Relaxed surfaces of AlV3O9 (C2/c)

Miller indices refer to the conventional cell with roughly a = 13.7 Å, b = 6.8 Å, c = 9.8 Å, beta = 125.9°. A slab's termination, or an adsorbate's site, needn't be the most stable one. Unless it was free, the lattice is the bulk crystal's, which may come from another functional.

A (100) slab (4 Al, 36 O and 12 V atoms), relaxed in r2SCAN+U with the first 22 atoms held:
52
Lattice="6.8556 0 0 0 9.8379 0 0 0 25.7742" pbc="T T F"
O 5.715 0.446 9.655
O 1.14 5.365 9.655
O 0.851 2.308 9.99
O 6.004 7.227 9.99
V 2.721 4.833 10.233
V 4.134 9.752 10.233
O 3.185 1.181 10.731
O 3.67 6.1 10.731
O 2.539 3.721 11.452
O 4.316 8.64 11.452
Al 1.714 2.025 11.636
Al 5.142 6.944 11.636
O 0.888 0.329 11.819
O 5.967 5.248 11.819
O 0.243 2.869 12.54
O 6.613 7.788 12.54
V 6.149 4.137 13.038
V 0.707 9.056 13.038
O 2.576 1.743 13.281
O 4.279 6.662 13.281
O 4.568 3.604 13.616
O 2.287 8.523 13.616
O 4.287 4.137 6.126
O 2.781 8.994 6.306
O 3.498 6.574 7.312
Al 2.764 0.536 7.422
O 3.748 1.9 7.38
V 4.512 3.494 7.535
V 2.553 7.807 7.528
O 0.866 7.333 7.737
O 1.078 0.7 7.809
O 6.166 2.72 7.823
O 5.745 5.217 8.114
V 0 1.537 8.815
V 6.761 6.275 8.834
O 3.228 9.12 8.774
O 3.444 4.073 8.86
V 3.333 2.693 14.438
O 0.014 4.897 14.412
V 3.427 7.432 14.456
O 6.656 9.687 14.498
O 2.316 3.749 15.159
O 2.735 6.248 15.444
O 4.291 1.636 15.537
O 4.504 8.265 15.466
V 5.978 1.163 15.741
V 1.082 5.476 15.737
O 0.318 7.069 15.896
Al 6.19 8.434 15.852
O 0.064 2.399 15.954
O 6.206 9.816 16.965
O 0.863 4.831 17.146

A (100) slab with H2O added as an adsorbate (4 Al, 2 H, 37 O and 12 V atoms), relaxed in r2SCAN+U with the first 15 atoms held:
55
Lattice="6.8556 0 0 0 9.8379 0 0 0 25.7742" pbc="T T F"
O 4.287 4.137 6.127
O 2.781 8.994 6.307
O 3.498 6.574 7.313
Al 2.764 0.536 7.423
O 3.748 1.9 7.38
V 4.512 3.494 7.536
V 2.553 7.807 7.528
O 0.866 7.333 7.738
O 1.078 0.7 7.81
O 6.166 2.72 7.824
O 5.745 5.217 8.115
V 0 1.537 8.816
V 6.761 6.275 8.835
O 3.228 9.12 8.775
O 3.444 4.073 8.861
O 5.635 0.501 9.581
O 1.134 5.387 9.719
O 0.874 2.242 10.022
O 5.944 7.202 9.96
V 2.717 4.823 10.239
V 4.094 9.785 10.226
O 3.632 6.118 10.747
O 3.207 1.211 10.807
O 4.263 8.641 11.398
O 2.513 3.721 11.478
Al 5.106 6.931 11.592
Al 1.706 2.043 11.708
O 0.98 0.279 11.873
O 5.891 5.242 11.862
O 0.13 2.796 12.44
O 6.55 7.818 12.504
V 6.133 4.085 13.035
V 0.603 9.07 13.099
O 4.209 6.749 13.255
O 2.48 1.876 13.397
O 4.605 3.595 13.751
O 2.123 8.475 13.862
O 6.511 0.128 14.276
O 0.207 4.79 14.337
V 3.377 7.438 14.492
V 3.347 2.669 14.584
O 2.402 3.7 15.442
O 2.754 6.199 15.524
O 4.474 8.232 15.532
O 4.236 1.492 15.6
V 1.079 5.486 15.693
O 0.314 7.064 15.65
V 5.929 0.946 15.766
O 6.816 2.216 16.052
Al 5.935 7.977 16.439
O 6.245 9.585 17.009
O 0.587 4.996 17.155
H 6.253 5.941 17.66
O 5.593 6.71 17.77
H 4.707 6.343 17.874

A (100) slab with H2O added as an adsorbate (4 Al, 2 H, 37 O and 12 V atoms), relaxed in r2SCAN+U with the first 15 atoms held:
55
Lattice="6.8556 0 0 0 9.8379 0 0 0 25.7742" pbc="T T F"
O 4.287 4.137 6.127
O 2.781 8.994 6.307
O 3.498 6.574 7.313
Al 2.764 0.536 7.423
O 3.748 1.9 7.38
V 4.512 3.494 7.536
V 2.553 7.807 7.528
O 0.866 7.333 7.738
O 1.078 0.7 7.81
O 6.166 2.72 7.824
O 5.745 5.217 8.115
V 0 1.537 8.816
V 6.761 6.275 8.835
O 3.228 9.12 8.775
O 3.444 4.073 8.861
O 5.635 0.501 9.581
O 1.136 5.391 9.721
O 0.873 2.241 10.022
O 5.94 7.201 9.956
V 2.717 4.821 10.242
V 4.096 9.784 10.226
O 3.204 1.207 10.805
O 3.631 6.113 10.764
O 4.27 8.641 11.399
O 2.507 3.717 11.476
Al 5.113 6.931 11.592
Al 1.702 2.038 11.71
O 0.974 0.274 11.87
O 5.89 5.24 11.869
O 0.119 2.787 12.439
O 6.577 7.803 12.489
V 6.12 4.074 13.036
V 0.608 9.062 13.096
O 4.244 6.784 13.274
O 2.468 1.861 13.392
O 4.594 3.591 13.743
O 2.135 8.484 13.871
O 6.494 0.095 14.27
O 0.196 4.768 14.351
V 3.377 7.439 14.503
V 3.346 2.643 14.582
O 2.408 3.646 15.459
O 2.712 6.161 15.462
O 4.241 1.458 15.589
O 0.274 7.074 15.636
O 4.427 8.192 15.62
V 1.04 5.511 15.685
V 5.933 0.936 15.757
O 6.82 2.21 16.022
Al 5.92 7.978 16.487
O 6.253 9.592 17.015
O 0.577 5.032 17.17
H 6.364 5.956 17.702
O 5.715 6.751 17.857
H 4.861 6.418 18.149

A (100) slab with NH3 added as an adsorbate (4 Al, 3 H, 1 N, 36 O and 12 V atoms), relaxed in r2SCAN+U with the first 15 atoms held:
56
Lattice="6.8556 0 0 0 9.8379 0 0 0 25.7742" pbc="T T F"
O 4.287 4.137 6.127
O 2.781 8.994 6.307
O 3.498 6.574 7.313
Al 2.764 0.536 7.423
O 3.748 1.9 7.38
V 4.512 3.494 7.536
V 2.553 7.807 7.528
O 0.866 7.333 7.738
O 1.078 0.7 7.81
O 6.166 2.72 7.824
O 5.745 5.217 8.115
V 0 1.537 8.816
V 6.761 6.275 8.835
O 3.228 9.12 8.775
O 3.444 4.073 8.861
O 5.638 0.498 9.576
O 1.137 5.388 9.72
O 0.864 2.25 10.025
O 5.944 7.192 9.969
V 2.723 4.827 10.243
V 4.099 9.781 10.221
O 3.195 1.203 10.779
O 3.632 6.121 10.77
O 4.278 8.649 11.403
O 2.532 3.715 11.472
Al 5.107 6.931 11.612
Al 1.706 2.044 11.691
O 0.946 0.275 11.862
O 5.891 5.261 11.91
O 0.191 2.833 12.476
O 6.589 7.798 12.504
V 6.164 4.103 13.08
V 0.605 9.067 13.095
O 2.497 1.795 13.342
O 4.221 6.835 13.295
O 4.631 3.522 13.72
O 2.102 8.526 13.916
O 6.433 0.107 14.259
O 0.125 4.799 14.438
V 3.349 2.623 14.514
V 3.38 7.492 14.548
O 2.39 3.629 15.33
O 2.694 6.23 15.474
O 4.184 1.412 15.599
O 4.462 8.284 15.632
V 5.807 0.816 15.728
V 1.031 5.516 15.806
O 0.161 7.01 15.956
O 6.734 2.027 16.099
Al 5.66 7.697 16.811
O 0.829 4.805 17.2
O 6.119 9.459 17.164
H 6.742 9.713 17.85
N 5.203 6.84 18.286
H 5.604 5.938 18.494
H 4.338 6.944 18.79

A (100) slab with NH3 added as an adsorbate (4 Al, 3 H, 1 N, 36 O and 12 V atoms), relaxed in r2SCAN+U with the first 15 atoms held:
56
Lattice="6.8556 0 0 0 9.8379 0 0 0 25.7742" pbc="T T F"
O 4.287 4.137 6.127
O 2.781 8.994 6.307
O 3.498 6.574 7.313
Al 2.764 0.536 7.423
O 3.748 1.9 7.38
V 4.512 3.494 7.536
V 2.553 7.807 7.528
O 0.866 7.333 7.738
O 1.078 0.7 7.81
O 6.166 2.72 7.824
O 5.745 5.217 8.115
V 0 1.537 8.816
V 6.761 6.275 8.835
O 3.228 9.12 8.775
O 3.444 4.073 8.861
O 5.634 0.502 9.584
O 1.134 5.383 9.713
O 0.869 2.245 10.024
O 5.967 7.202 9.98
V 2.72 4.824 10.234
V 4.089 9.789 10.224
O 3.657 6.114 10.709
O 3.196 1.211 10.803
O 4.234 8.637 11.39
O 2.535 3.726 11.478
Al 5.096 6.939 11.599
Al 1.715 2.056 11.712
O 0.944 0.31 11.888
O 5.943 5.301 11.932
O 0.181 2.846 12.462
O 6.454 7.893 12.576
V 6.174 4.116 13.082
V 0.56 9.125 13.131
O 4.094 6.687 13.2
O 2.501 1.864 13.398
O 4.628 3.57 13.715
O 2.066 8.467 13.849
O 6.58 0.229 14.359
V 3.345 7.446 14.447
O 0.168 4.757 14.458
V 3.372 2.679 14.567
O 4.528 8.298 15.32
O 2.442 3.753 15.394
O 4.24 1.525 15.628
O 2.792 6.278 15.611
V 1.131 5.473 15.774
O 0.298 7.026 15.756
V 5.914 0.951 15.86
O 6.801 2.186 16.274
Al 5.857 7.95 16.401
O 6.128 9.531 17.07
O 0.76 4.942 17.227
H 4.267 6.241 17.224
N 5.098 6.652 17.661
H 5.778 5.897 17.801
H 4.818 7.002 18.571

A (100) slab (4 Al, 36 O and 12 V atoms), relaxed in r2SCAN+U with the first 15 atoms held:
52
Lattice="6.8556 0 0 0 9.8379 0 0 0 25.7742" pbc="T T F"
O 4.287 4.137 6.127
O 2.781 8.994 6.307
O 3.498 6.574 7.313
Al 2.764 0.536 7.423
O 3.748 1.9 7.38
V 4.512 3.494 7.536
V 2.553 7.807 7.528
O 0.866 7.333 7.738
O 1.078 0.7 7.81
O 6.166 2.72 7.824
O 5.745 5.217 8.115
V 0 1.537 8.816
V 6.761 6.275 8.835
O 3.228 9.12 8.775
O 3.444 4.073 8.861
O 5.617 0.517 9.571
O 1.145 5.396 9.71
O 5.956 7.218 9.956
O 0.838 2.235 10.054
V 2.724 4.824 10.239
V 4.088 9.778 10.228
O 3.148 1.167 10.799
O 3.652 6.109 10.752
O 4.282 8.636 11.4
O 2.524 3.713 11.465
Al 5.122 6.923 11.586
Al 1.692 2.06 11.733
O 5.981 5.288 11.846
O 0.83 0.355 11.981
O 6.578 7.81 12.534
O 0.219 2.873 12.563
V 6.16 4.168 13.071
V 0.624 9.044 13.142
O 4.268 6.741 13.258
O 2.547 1.78 13.354
O 4.571 3.631 13.573
O 2.158 8.458 13.783
V 3.363 2.721 14.472
O 0.008 4.89 14.476
V 3.405 7.413 14.488
O 6.564 9.653 14.603
O 2.345 3.744 15.215
O 2.72 6.195 15.446
O 4.324 1.683 15.582
O 4.448 8.219 15.557
V 5.98 1.147 15.846
V 1.064 5.487 15.804
O 0.126 2.339 16.039
O 0.284 7.06 15.996
Al 6.125 8.41 15.963
O 6.151 9.79 17.074
O 0.886 4.815 17.206
